Relaxed structures from a DFT study of the reaction Ti* + WCl6(g) → [1 W in Ti's place, with 2 Cl adsorbed]* + TiCl4(g) at a top Ti atom (originally bonded to 5 O) on bare rutile TiO2(110)

They can include metastable forms and reference structures, such as a clean host or a free molecule. Learned potentials proposed many of the starting structures, and made any amorphous part.

A slab (Cl2H12O78Ti35W), relaxed in r2SCAN+rVV10 with the first 54 atoms held:
128
Lattice="10.9719 0 0 3.3121 10.4601 0 0 0 30" pbc="T T F"
H 0.693 0.504 6
H 3.074 2.247 6
H 5.455 3.991 6
H 7.835 5.734 6
H 10.216 7.477 6
H 12.597 9.221 6
H 6.201 1.511 6.433
O 2.484 1.582 6.391
O 4.865 3.325 6.391
H 8.581 3.255 6.433
H 10.962 4.998 6.433
O 7.245 5.068 6.391
H 2.371 6.741 6.433
O 9.626 6.812 6.391
H 4.751 8.485 6.433
O 12.007 8.555 6.391
H 7.132 10.228 6.433
O 3.415 10.299 6.391
O 6.676 0.872 7.001
O 9.057 2.615 7.001
O 11.438 4.358 7.001
O 2.846 6.102 7.001
O 5.227 7.845 7.001
O 7.608 9.588 7.001
Ti 0 0 8.27
Ti 5.486 0 8.27
O 9.032 0.152 8.27
O 4.321 1.591 8.27
Ti 2.381 1.743 8.27
Ti 7.867 1.743 8.27
O 11.413 1.895 8.27
O 6.701 3.335 8.27
Ti 4.761 3.487 8.27
Ti 10.247 3.487 8.27
O 2.821 3.639 8.27
O 9.082 5.078 8.27
Ti 1.656 5.23 8.27
Ti 7.142 5.23 8.27
O 5.202 5.382 8.27
O 11.463 6.821 8.27
Ti 4.037 6.973 8.27
Ti 9.523 6.973 8.27
O 7.583 7.125 8.27
O 2.871 8.565 8.27
Ti 6.417 8.717 8.27
Ti 11.903 8.717 8.27
O 9.963 8.869 8.27
O 5.252 10.308 8.27
O 6.676 0.872 9.538
O 9.057 2.615 9.538
O 11.438 4.358 9.538
O 2.846 6.102 9.538
O 5.227 7.845 9.538
O 7.608 9.588 9.538
O 2.381 1.714 10.335
O 4.762 3.455 10.297
O 7.165 5.218 10.291
O 9.539 6.957 10.288
O 11.953 8.721 10.294
O 3.357 10.456 10.336
Ti 5.997 4.273 11.413
Ti 10.807 7.808 11.39
Ti 3.569 2.51 11.458
O 7.118 2.77 11.543
O 9.496 4.516 11.543
O 4.814 5.918 11.532
Ti 8.4 6.036 11.452
O 11.885 6.259 11.537
O 7.196 7.658 11.532
O 9.58 9.407 11.524
Ti 13.222 9.575 11.536
O 8.642 0.697 11.551
Ti 1.214 0.776 11.635
O 4.741 1.019 11.571
O 11.023 2.447 11.57
O 2.428 4.178 11.557
O 3.298 7.993 11.568
O 5.688 9.738 11.588
Ti 6.718 0.813 11.661
Ti 9.11 2.556 11.664
Ti 11.488 4.31 11.664
Ti 2.894 6.053 11.662
Ti 5.279 7.783 11.665
Ti 7.655 9.529 11.665
O 4.798 3.498 12.82
O 7.155 5.219 12.834
O 9.533 6.961 12.833
O 11.886 8.689 12.815
O 2.42 1.747 12.928
O 3.332 10.443 12.891
O 6.704 0.842 13.51
O 9.062 2.623 13.513
O 11.427 4.376 13.512
O 2.866 6.081 13.511
O 5.276 7.793 13.517
O 7.663 9.519 13.515
Ti 4.803 3.49 14.575
Ti 7.152 5.207 14.608
Ti 9.53 6.952 14.604
Ti 11.882 8.674 14.58
O 4.328 1.603 14.823
O 2.863 3.599 14.832
O 9.025 0.072 14.863
W 2.377 1.71 14.895
O 11.506 1.902 14.867
O 6.689 3.358 14.935
O 11.432 6.835 14.941
O 2.821 8.536 14.853
O 5.32 10.352 14.86
Ti 7.863 1.737 14.978
Ti 10.215 3.526 14.977
O 9.056 5.104 14.966
Ti 12.614 5.246 14.979
O 5.253 5.321 14.951
Ti 4.059 6.931 14.981
O 7.63 7.05 14.982
Ti 6.475 8.632 14.981
O 9.998 8.794 14.957
Ti 14.182 10.349 15.006
Ti 8.837 10.403 14.981
O 6.682 0.862 16.047
O 9.097 2.563 16.036
O 11.462 4.33 16.041
O 2.863 6.073 16.047
O 5.215 7.863 16.039
O 7.616 9.583 16.044
Cl 2.549 1.828 17.174
Cl 14.22 10.37 17.221

A slab (Cl2H12O78Ti35W), relaxed in r2SCAN+rVV10 with the first 54 atoms held:
128
Lattice="10.9719 0 0 3.3121 10.4601 0 0 0 30" pbc="T T F"
H 0.693 0.504 6
H 3.074 2.247 6
H 5.455 3.991 6
H 7.835 5.734 6
H 10.216 7.477 6
H 12.597 9.221 6
H 6.201 1.511 6.433
O 2.484 1.582 6.391
O 4.865 3.325 6.391
H 8.581 3.255 6.433
H 10.962 4.998 6.433
O 7.245 5.068 6.391
H 2.371 6.741 6.433
O 9.626 6.812 6.391
H 4.751 8.485 6.433
O 12.007 8.555 6.391
H 7.132 10.228 6.433
O 3.415 10.299 6.391
O 6.676 0.872 7.001
O 9.057 2.615 7.001
O 11.438 4.358 7.001
O 2.846 6.102 7.001
O 5.227 7.845 7.001
O 7.608 9.588 7.001
Ti 0 0 8.27
Ti 5.486 0 8.27
O 9.032 0.152 8.27
O 4.321 1.591 8.27
Ti 2.381 1.743 8.27
Ti 7.867 1.743 8.27
O 11.413 1.895 8.27
O 6.701 3.335 8.27
Ti 4.761 3.487 8.27
Ti 10.247 3.487 8.27
O 2.821 3.639 8.27
O 9.082 5.078 8.27
Ti 1.656 5.23 8.27
Ti 7.142 5.23 8.27
O 5.202 5.382 8.27
O 11.463 6.821 8.27
Ti 4.037 6.973 8.27
Ti 9.523 6.973 8.27
O 7.583 7.125 8.27
O 2.871 8.565 8.27
Ti 6.417 8.717 8.27
Ti 11.903 8.717 8.27
O 9.963 8.869 8.27
O 5.252 10.308 8.27
O 6.676 0.872 9.538
O 9.057 2.615 9.538
O 11.438 4.358 9.538
O 2.846 6.102 9.538
O 5.227 7.845 9.538
O 7.608 9.588 9.538
O 2.383 1.72 10.299
O 4.821 3.505 10.281
O 7.161 5.221 10.322
O 9.519 6.945 10.29
O 11.949 8.726 10.303
O 14.272 10.427 10.315
Ti 3.629 2.644 11.306
Ti 10.725 7.837 11.345
Ti 1.124 0.8 11.47
O 4.732 1.038 11.549
O 2.436 4.173 11.536
O 11.885 6.258 11.541
O 9.571 9.417 11.528
O 8.634 0.69 11.572
O 11.036 2.442 11.552
O 7.122 2.766 11.576
Ti 6.052 4.415 11.6
O 9.512 4.512 11.565
O 4.803 5.93 11.565
Ti 8.303 6.063 11.557
O 7.19 7.681 11.552
O 3.283 7.998 11.584
Ti 13.131 9.606 11.611
O 5.677 9.76 11.565
Ti 6.677 0.869 11.662
Ti 9.072 2.604 11.669
Ti 11.449 4.354 11.661
Ti 2.857 6.091 11.662
Ti 5.236 7.838 11.669
Ti 7.626 9.577 11.662
O 2.42 1.759 12.828
O 4.741 3.457 12.84
O 9.556 6.983 12.826
O 11.878 8.682 12.836
O 0.035 0.011 12.88
O 7.162 5.229 12.863
O 6.665 0.854 13.525
O 9.092 2.597 13.518
O 11.464 4.365 13.522
O 2.849 6.063 13.526
O 5.246 7.852 13.519
O 7.647 9.577 13.522
W 2.383 1.725 14.588
Ti 4.826 3.513 14.599
Ti 9.518 6.95 14.586
Ti 11.876 8.674 14.602
O 9.037 0.082 14.897
O 11.549 1.938 14.918
O 6.659 3.333 14.899
O 9.079 5.113 14.914
O 5.209 5.314 14.906
O 7.636 7.083 14.92
O 2.829 8.563 14.892
O 5.356 10.397 14.911
O 4.245 1.594 14.992
Ti 7.854 1.731 14.974
O 2.823 3.537 15
Ti 10.214 3.522 14.981
Ti 12.593 5.256 15.001
O 11.433 6.846 14.956
Ti 4.042 6.936 14.975
Ti 6.461 8.645 14.98
O 10 8.804 14.962
Ti 8.833 10.39 15.001
Ti 14.189 10.37 15.013
Ti 7.162 5.221 15.139
O 9.071 2.589 16.033
O 5.226 7.84 16.034
O 6.687 0.861 16.055
O 11.432 4.352 16.06
O 2.859 6.09 16.055
O 7.62 9.559 16.059
Cl 0.08 0.033 17.224
Cl 7.137 5.199 17.34

A slab (Cl2H12O78Ti35W), relaxed in r2SCAN+rVV10 with the first 54 atoms held:
128
Lattice="10.9719 0 0 3.3121 10.4601 0 0 0 30" pbc="T T F"
H 0.693 0.504 6
H 3.074 2.247 6
H 5.455 3.991 6
H 7.835 5.734 6
H 10.216 7.477 6
H 12.597 9.221 6
H 6.201 1.511 6.433
O 2.484 1.582 6.391
O 4.865 3.325 6.391
H 8.581 3.255 6.433
H 10.962 4.998 6.433
O 7.245 5.068 6.391
H 2.371 6.741 6.433
O 9.626 6.812 6.391
H 4.751 8.485 6.433
O 12.007 8.555 6.391
H 7.132 10.228 6.433
O 3.415 10.299 6.391
O 6.676 0.872 7.001
O 9.057 2.615 7.001
O 11.438 4.358 7.001
O 2.846 6.102 7.001
O 5.227 7.845 7.001
O 7.608 9.588 7.001
Ti 0 0 8.27
Ti 5.486 0 8.27
O 9.032 0.152 8.27
O 4.321 1.591 8.27
Ti 2.381 1.743 8.27
Ti 7.867 1.743 8.27
O 11.413 1.895 8.27
O 6.701 3.335 8.27
Ti 4.761 3.487 8.27
Ti 10.247 3.487 8.27
O 2.821 3.639 8.27
O 9.082 5.078 8.27
Ti 1.656 5.23 8.27
Ti 7.142 5.23 8.27
O 5.202 5.382 8.27
O 11.463 6.821 8.27
Ti 4.037 6.973 8.27
Ti 9.523 6.973 8.27
O 7.583 7.125 8.27
O 2.871 8.565 8.27
Ti 6.417 8.717 8.27
Ti 11.903 8.717 8.27
O 9.963 8.869 8.27
O 5.252 10.308 8.27
O 6.676 0.872 9.538
O 9.057 2.615 9.538
O 11.438 4.358 9.538
O 2.846 6.102 9.538
O 5.227 7.845 9.538
O 7.608 9.588 9.538
O 2.418 1.745 10.309
O 4.812 3.497 10.306
O 7.157 5.215 10.313
O 9.551 6.967 10.304
O 11.91 8.694 10.303
O 3.313 10.433 10.278
Ti 1.217 0.848 11.336
Ti 13.064 9.522 11.413
O 8.641 0.689 11.548
O 11.035 2.428 11.543
Ti 3.719 2.687 11.525
Ti 6.017 4.36 11.498
Ti 8.416 6.116 11.517
O 7.176 7.674 11.54
O 4.729 1.026 11.566
O 7.132 2.774 11.581
O 2.426 4.172 11.553
O 9.5 4.497 11.554
O 4.815 5.934 11.568
O 11.894 6.254 11.568
Ti 10.656 7.766 11.599
O 3.284 8.003 11.562
O 9.572 9.424 11.555
O 5.665 9.761 11.556
Ti 6.7 0.852 11.667
Ti 9.089 2.591 11.668
Ti 11.464 4.342 11.666
Ti 2.868 6.087 11.668
Ti 5.256 7.827 11.668
Ti 7.63 9.577 11.666
O 2.367 1.723 12.84
O 7.173 5.242 12.832
O 9.532 6.961 12.843
O 11.926 8.721 12.844
O 0.031 0.007 12.859
O 4.74 3.451 12.899
O 6.693 0.852 13.524
O 9.111 2.575 13.528
O 11.448 4.334 13.52
O 2.861 6.083 13.524
O 5.237 7.868 13.528
O 7.617 9.566 13.52
W 2.41 1.745 14.605
Ti 7.207 5.258 14.595
Ti 11.908 8.701 14.616
Ti 14.258 10.413 14.605
O 4.206 1.51 14.916
O 6.737 3.382 14.88
O 2.736 3.524 14.925
O 9.07 5.097 14.922
O 5.28 5.368 14.889
O 11.479 6.87 14.929
O 7.623 7.077 14.932
O 2.864 8.599 14.946
O 10.036 8.836 14.936
O 9.088 0.102 14.958
Ti 7.903 1.721 14.989
O 11.515 1.861 15.015
Ti 10.241 3.518 14.994
Ti 4.904 3.563 14.973
Ti 12.608 5.277 14.983
Ti 4.051 6.982 14.99
Ti 6.468 8.669 14.993
O 5.275 10.383 15.002
Ti 8.858 10.395 14.984
Ti 9.549 6.964 15.176
O 6.672 0.887 16.043
O 2.881 6.066 16.044
O 9.075 2.606 16.057
O 11.439 4.376 16.054
O 5.245 7.837 16.057
O 7.644 9.557 16.055
Cl 4.709 3.414 17.194
Cl 9.549 6.959 17.372
